Relaxed surfaces of V2Mo3O12 (C2/c)

Miller indices refer to the conventional cell with roughly a = 16.0 Å, b = 9.3 Å, c = 9.7 Å, beta = 125.5°. A slab's termination, or an adsorbate's site, needn't be the most stable one. Unless it was free, the lattice is the bulk crystal's, which may come from another functional.

A (100) slab (12 Mo, 48 O and 8 V atoms), relaxed in r2SCAN+U:
68
Lattice="9.2597 0 0 0 9.6905 0 0 0 27.4831" pbc="T T F"
O 6.329 0.263 7.347
O 2.99 5.059 7.345
O 6.021 2.841 8.312
O 3.196 7.663 8.28
V 5.707 1.068 8.556
V 3.549 5.903 8.561
O 3.988 0.67 8.725
O 5.272 5.569 8.777
Mo 6.711 4.371 9.128
Mo 2.538 9.202 9.106
O 8.053 5.901 9.346
O 1.221 1.058 9.354
O 8.473 3.168 9.393
O 0.772 8.035 9.399
O 6.493 0.575 10.018
O 2.732 5.41 10.008
Mo 0.297 2.201 10.383
Mo 8.955 7.052 10.383
O 6.473 4.223 11.045
O 2.795 9.059 11.024
O 1.372 3.266 11.275
O 7.863 8.106 11.268
O 8.596 1.282 11.544
O 0.654 6.135 11.549
Mo 6.85 0.147 11.893
Mo 2.394 4.995 11.888
O 3.948 3.907 12.183
O 5.302 8.749 12.198
O 5.872 1.872 12.423
V 5.637 3.536 12.38
O 3.376 6.717 12.418
V 3.609 8.381 12.375
O 1.645 4.796 13.688
O 7.605 9.632 13.69
O 6.239 4.259 13.815
O 2.986 9.102 13.803
V 8.238 0.668 15.111
O 7.999 2.331 15.057
V 1.012 5.516 15.111
O 1.237 7.181 15.065
O 0.673 0.298 15.274
O 8.577 5.142 15.281
Mo 7.031 4.056 15.593
Mo 2.22 8.902 15.592
O 3.953 7.751 15.947
O 5.285 2.912 15.957
O 3.242 0.934 16.231
O 6.009 5.778 16.227
O 1.82 4.837 16.468
O 7.44 9.682 16.474
Mo 4.325 1.997 17.116
Mo 4.925 6.842 17.107
O 7.399 3.617 17.461
O 1.845 8.472 17.465
O 5.41 1.026 18.104
O 3.411 3.151 18.143
O 3.847 5.871 18.103
O 5.842 7.997 18.126
Mo 2.083 4.686 18.38
Mo 7.172 9.535 18.389
O 0.642 3.508 18.749
O 8.609 8.361 18.783
V 8.179 3.14 18.93
V 1.076 7.987 18.935
O 7.839 1.377 19.218
O 1.408 6.218 19.202
O 7.578 3.982 20.126
O 1.696 8.811 20.134

A (100) slab with H2O added as an adsorbate (2 H, 12 Mo, 49 O and 8 V atoms), relaxed in r2SCAN+U with the first 20 atoms held:
71
Lattice="9.2597 0 0 0 9.6905 0 0 0 27.4831" pbc="T T F"
O 6.272 0.233 6.096
O 2.918 5.099 6.106
O 6.044 2.828 7.039
O 3.216 7.685 7.054
V 5.709 1.062 7.317
V 3.548 5.915 7.304
O 5.275 5.548 7.444
O 3.992 0.702 7.544
Mo 6.704 4.368 7.86
Mo 2.538 9.213 7.878
O 1.206 1.06 8.1
O 8.038 5.904 8.102
O 0.769 8.027 8.133
O 8.461 3.179 8.17
O 6.535 0.568 8.759
O 2.796 5.421 8.783
Mo 0.297 2.206 9.14
Mo 8.956 7.052 9.129
O 6.429 4.247 9.774
O 2.769 9.056 9.795
O 1.382 3.269 10.022
O 7.877 8.11 10.024
O 8.609 1.285 10.309
O 0.67 6.135 10.281
Mo 6.859 0.149 10.634
Mo 2.4 4.994 10.657
O 5.306 8.752 10.923
O 3.941 3.896 10.97
O 5.886 1.878 11.149
V 5.636 3.541 11.123
V 3.618 8.377 11.127
O 3.388 6.714 11.18
O 7.604 9.649 12.438
O 6.268 4.266 12.542
O 1.65 4.814 12.455
O 3.024 9.097 12.564
O 8.005 2.346 13.822
O 1.215 7.219 13.793
V 8.245 0.683 13.851
V 1.008 5.547 13.878
O 0.682 0.326 13.991
O 8.565 5.166 14.033
Mo 7.037 4.076 14.331
Mo 2.207 8.913 14.331
O 5.288 2.912 14.641
O 3.921 7.738 14.744
O 3.248 0.943 14.933
O 5.993 5.791 14.968
O 1.783 4.927 15.249
O 7.457 9.671 15.211
Mo 4.341 1.997 15.805
Mo 4.924 6.841 15.879
O 7.339 3.646 16.218
O 1.824 8.559 16.212
O 5.418 1.026 16.804
O 3.435 3.139 16.85
O 3.892 5.852 16.924
O 5.854 8.003 16.876
Mo 7.175 9.562 17.124
Mo 2.142 4.673 17.196
O 0.633 3.526 17.427
O 8.598 8.399 17.573
V 8.182 3.177 17.655
V 1.068 8.019 17.671
O 7.832 1.418 17.948
O 1.353 6.269 17.862
O 7.606 4.017 18.874
O 1.729 8.768 18.908
O 2.726 4.416 19.326
H 3.654 4.191 19.46
H 2.559 5.247 19.79

A (100) slab with H2O added as an adsorbate (2 H, 12 Mo, 49 O and 8 V atoms), relaxed in r2SCAN+U with the first 20 atoms held:
71
Lattice="9.2597 0 0 0 9.6905 0 0 0 27.4831" pbc="T T F"
O 6.272 0.233 6.096
O 2.918 5.099 6.106
O 6.044 2.828 7.039
O 3.216 7.685 7.054
V 5.709 1.062 7.317
V 3.548 5.915 7.304
O 5.275 5.548 7.444
O 3.992 0.702 7.544
Mo 6.704 4.368 7.86
Mo 2.538 9.213 7.878
O 1.206 1.06 8.1
O 8.038 5.904 8.102
O 0.769 8.027 8.133
O 8.461 3.179 8.17
O 6.535 0.568 8.759
O 2.796 5.421 8.783
Mo 0.297 2.206 9.14
Mo 8.956 7.052 9.129
O 6.429 4.247 9.774
O 2.769 9.056 9.795
O 1.376 3.271 10.029
O 7.876 8.111 10.022
O 8.609 1.282 10.306
O 0.669 6.136 10.285
Mo 6.86 0.153 10.635
Mo 2.396 4.997 10.67
O 5.304 8.758 10.932
O 3.942 3.899 10.966
O 5.888 1.883 11.15
V 5.636 3.546 11.125
V 3.618 8.379 11.121
O 3.389 6.718 11.183
O 7.61 9.664 12.435
O 6.272 4.276 12.54
O 1.685 4.822 12.486
O 2.986 9.119 12.535
O 1.151 7.245 13.719
O 8.006 2.364 13.828
V 8.224 0.699 13.859
V 1.014 5.574 13.897
O 0.654 0.321 14.045
O 8.584 5.146 14.045
Mo 7.03 4.091 14.335
Mo 2.19 8.893 14.287
O 5.29 2.922 14.64
O 3.892 7.718 14.667
O 3.291 0.871 14.862
O 5.984 5.804 14.95
O 7.373 0.031 15.193
O 1.802 5.098 15.312
Mo 4.315 1.973 15.761
Mo 4.895 6.858 15.836
O 7.308 3.706 16.24
O 1.832 8.45 16.189
O 3.323 3.051 16.747
O 5.358 1.05 16.849
O 5.806 8.038 16.826
O 3.844 5.895 16.873
Mo 7.096 9.632 17.108
Mo 2.186 4.641 17.289
O 0.633 3.526 17.394
O 8.563 8.462 17.457
V 8.18 3.224 17.652
V 1.001 8.133 17.651
O 7.804 1.452 17.926
O 1.184 6.333 18.139
O 1.584 9.013 18.829
O 7.652 4.035 18.907
O 2.788 4.557 19.089
H 1.364 6.217 19.085
H 3.48 3.923 19.309

A (100) slab with H2O added as an adsorbate (2 H, 12 Mo, 49 O and 8 V atoms), relaxed in r2SCAN+U with the first 20 atoms held:
71
Lattice="9.2597 0 0 0 9.6905 0 0 0 27.4831" pbc="T T F"
O 6.272 0.233 6.096
O 2.918 5.099 6.106
O 6.044 2.828 7.039
O 3.216 7.685 7.054
V 5.709 1.062 7.317
V 3.548 5.915 7.304
O 5.275 5.548 7.444
O 3.992 0.702 7.544
Mo 6.704 4.368 7.86
Mo 2.538 9.213 7.878
O 1.206 1.06 8.1
O 8.038 5.904 8.102
O 0.769 8.027 8.133
O 8.461 3.179 8.17
O 6.535 0.568 8.759
O 2.796 5.421 8.783
Mo 0.297 2.206 9.14
Mo 8.956 7.052 9.129
O 6.429 4.247 9.774
O 2.769 9.056 9.795
O 1.376 3.271 10.029
O 7.872 8.109 10.019
O 8.609 1.281 10.304
O 0.669 6.136 10.285
Mo 6.86 0.151 10.635
Mo 2.395 4.997 10.669
O 5.3 8.764 10.943
O 3.939 3.896 10.963
V 5.634 3.543 11.123
V 3.613 8.382 11.125
O 5.89 1.881 11.152
O 3.385 6.721 11.185
O 7.632 9.65 12.423
O 6.263 4.275 12.54
O 1.681 4.82 12.485
O 2.97 9.126 12.535
O 1.138 7.24 13.719
V 8.23 0.7 13.847
O 8.044 2.368 13.773
V 1.006 5.567 13.894
O 8.575 5.146 14.041
O 0.647 0.297 14.091
Mo 7.039 4.063 14.325
Mo 2.193 8.869 14.292
O 5.322 2.861 14.626
O 3.895 7.672 14.622
O 3.312 0.831 14.884
O 5.972 5.754 14.97
O 7.324 0.081 15.168
O 1.79 5.088 15.311
Mo 4.335 1.947 15.765
Mo 4.885 6.836 15.82
O 7.337 3.646 16.22
O 1.889 8.412 16.2
O 3.347 3.056 16.718
O 5.796 8.032 16.789
O 5.359 1.045 16.891
O 3.826 5.9 16.875
Mo 7.096 9.613 17.085
Mo 2.19 4.624 17.282
O 8.566 8.418 17.342
O 0.654 3.487 17.384
V 8.203 3.178 17.64
V 0.991 8.096 17.624
O 7.838 1.404 17.924
O 1.158 6.299 18.132
O 1.511 8.987 18.823
O 7.668 3.997 18.888
O 2.793 4.528 19.082
H 1.302 6.179 19.082
H 3.488 3.893 19.29

A (100) slab with NH3 added as an adsorbate (3 H, 12 Mo, 1 N, 48 O and 8 V atoms, net moment 2 μB), relaxed in r2SCAN+U with the first 20 atoms held:
72
Lattice="9.2597 0 0 0 9.6905 0 0 0 27.4831" pbc="T T F"
O 6.272 0.233 6.096
O 2.918 5.099 6.106
O 6.044 2.828 7.039
O 3.216 7.685 7.054
V 5.709 1.062 7.317
V 3.548 5.915 7.304
O 5.275 5.548 7.444
O 3.992 0.702 7.544
Mo 6.704 4.368 7.86
Mo 2.538 9.213 7.878
O 1.206 1.06 8.1
O 8.038 5.904 8.102
O 0.769 8.027 8.133
O 8.461 3.179 8.17
O 6.535 0.568 8.759
O 2.796 5.421 8.783
Mo 0.297 2.206 9.14
Mo 8.956 7.052 9.129
O 6.429 4.247 9.774
O 2.769 9.056 9.795
O 1.39 3.27 10.011
O 7.884 8.11 10.034
O 8.609 1.288 10.314
O 0.671 6.131 10.276
Mo 6.859 0.147 10.646
Mo 2.403 4.997 10.645
O 5.309 8.744 10.913
O 3.944 3.907 10.985
O 5.878 1.88 11.142
V 5.639 3.541 11.125
V 3.617 8.382 11.13
O 3.376 6.717 11.193
O 1.607 4.798 12.428
O 3.025 9.125 12.549
O 7.561 9.663 12.469
O 6.281 4.255 12.551
O 8.034 2.379 13.845
V 1.006 5.543 13.846
O 1.251 7.2 13.783
V 8.227 0.697 13.881
O 0.675 0.302 14.016
O 8.574 5.182 14.051
Mo 7.035 4.07 14.336
Mo 2.209 8.936 14.335
O 5.319 2.928 14.73
O 3.988 7.799 14.681
O 5.982 5.791 14.92
O 3.238 0.968 14.975
O 1.85 4.876 15.198
O 7.511 0.067 15.277
Mo 4.941 6.87 15.819
Mo 4.322 2.016 15.871
O 1.869 8.496 16.192
O 7.374 3.739 16.265
O 3.872 5.918 16.839
O 5.915 7.996 16.85
O 5.381 1.031 16.866
O 3.414 3.189 16.902
Mo 2.105 4.734 17.097
Mo 7.131 9.55 17.225
O 0.642 3.542 17.481
O 8.66 8.327 17.471
V 8.202 3.195 17.663
V 1.085 8.014 17.675
O 7.896 1.376 17.839
O 1.435 6.232 17.965
O 7.627 3.937 18.945
O 1.662 8.885 18.881
N 6.597 9.012 19.336
H 6.765 8.02 19.477
H 5.631 9.207 19.583
H 7.198 9.512 19.985

A (100) slab with NH3 added as an adsorbate (3 H, 12 Mo, 1 N, 48 O and 8 V atoms), relaxed in r2SCAN+U with the first 20 atoms held:
72
Lattice="9.2597 0 0 0 9.6905 0 0 0 27.4831" pbc="T T F"
O 6.272 0.233 6.096
O 2.918 5.099 6.106
O 6.044 2.828 7.039
O 3.216 7.685 7.054
V 5.709 1.062 7.317
V 3.548 5.915 7.304
O 5.275 5.548 7.444
O 3.992 0.702 7.544
Mo 6.704 4.368 7.86
Mo 2.538 9.213 7.878
O 1.206 1.06 8.1
O 8.038 5.904 8.102
O 0.769 8.027 8.133
O 8.461 3.179 8.17
O 6.535 0.568 8.759
O 2.796 5.421 8.783
Mo 0.297 2.206 9.14
Mo 8.956 7.052 9.129
O 6.429 4.247 9.774
O 2.769 9.056 9.795
O 1.388 3.27 10.013
O 7.887 8.111 10.037
O 8.609 1.289 10.313
O 0.67 6.131 10.276
Mo 6.862 0.147 10.649
Mo 2.401 4.996 10.645
O 5.308 8.736 10.907
O 3.937 3.901 10.974
O 5.868 1.872 11.132
V 5.631 3.534 11.118
V 3.62 8.38 11.125
O 3.375 6.718 11.191
O 1.622 4.801 12.435
O 7.558 9.685 12.466
O 6.259 4.233 12.551
O 3.032 9.13 12.551
O 8.048 2.389 13.824
V 1.004 5.553 13.843
O 1.237 7.216 13.761
V 8.24 0.712 13.883
O 0.689 0.33 13.977
O 8.568 5.197 14.013
Mo 7.047 4.077 14.332
Mo 2.204 8.935 14.309
O 5.343 2.875 14.739
O 3.928 7.769 14.686
O 5.966 5.784 14.891
O 3.252 0.947 14.979
O 1.822 4.898 15.207
O 7.509 0.081 15.26
Mo 4.915 6.843 15.805
Mo 4.331 1.996 15.877
O 7.394 3.785 16.233
O 1.807 8.496 16.182
O 3.866 5.879 16.848
O 5.864 7.97 16.822
O 5.357 1.005 16.933
O 3.4 3.174 16.854
Mo 2.096 4.747 17.12
Mo 7.098 9.535 17.243
O 0.657 3.6 17.54
O 8.596 8.391 17.587
V 8.189 3.212 17.661
V 1.067 8.045 17.671
O 7.93 1.468 17.807
O 1.421 6.29 17.948
O 7.554 3.939 18.929
O 1.728 8.879 18.854
N 6.478 9.255 19.363
H 5.468 9.204 19.46
H 6.875 8.4 19.738
H 6.813 0.344 19.919

A (100) slab (12 Mo, 48 O and 8 V atoms), relaxed in r2SCAN+U with the first 20 atoms held:
68
Lattice="9.2597 0 0 0 9.6905 0 0 0 27.4831" pbc="T T F"
O 6.272 0.233 6.096
O 2.918 5.099 6.106
O 6.044 2.828 7.039
O 3.216 7.685 7.054
V 5.709 1.062 7.317
V 3.548 5.915 7.304
O 5.275 5.548 7.444
O 3.992 0.702 7.544
Mo 6.704 4.368 7.86
Mo 2.538 9.213 7.878
O 1.206 1.06 8.1
O 8.038 5.904 8.102
O 0.769 8.027 8.133
O 8.461 3.179 8.17
O 6.535 0.568 8.759
O 2.796 5.421 8.783
Mo 0.297 2.206 9.14
Mo 8.956 7.052 9.129
O 6.429 4.247 9.774
O 2.769 9.056 9.795
O 1.391 3.268 10.012
O 7.878 8.109 10.028
O 8.609 1.286 10.311
O 0.671 6.133 10.276
Mo 6.858 0.148 10.639
Mo 2.405 4.994 10.648
O 5.3 8.756 10.928
O 3.946 3.908 10.985
O 5.884 1.88 11.146
V 5.643 3.542 11.13
V 3.611 8.382 11.134
O 3.379 6.718 11.188
O 1.608 4.79 12.427
O 7.598 9.647 12.444
O 6.284 4.248 12.555
O 3.008 9.106 12.565
O 1.242 7.176 13.809
V 8.236 0.659 13.872
O 7.998 2.323 13.857
V 1.01 5.512 13.861
O 0.673 0.294 14.016
O 8.582 5.136 14.071
Mo 2.216 8.9 14.347
Mo 7.024 4.055 14.36
O 5.273 2.915 14.686
O 3.952 7.765 14.717
O 3.229 0.938 14.984
O 6.004 5.787 14.966
O 1.857 4.835 15.196
O 7.448 9.642 15.225
Mo 4.324 1.998 15.857
Mo 4.926 6.844 15.865
O 7.342 3.644 16.243
O 1.825 8.474 16.213
O 5.416 1.022 16.831
O 3.419 3.146 16.898
O 3.851 5.869 16.858
O 5.845 7.99 16.893
Mo 2.085 4.682 17.114
Mo 7.175 9.53 17.143
O 0.633 3.499 17.444
O 8.607 8.355 17.561
V 8.176 3.145 17.679
V 1.074 7.98 17.692
O 1.401 6.208 17.937
O 7.836 1.382 17.959
O 7.624 3.978 18.904
O 1.711 8.792 18.889
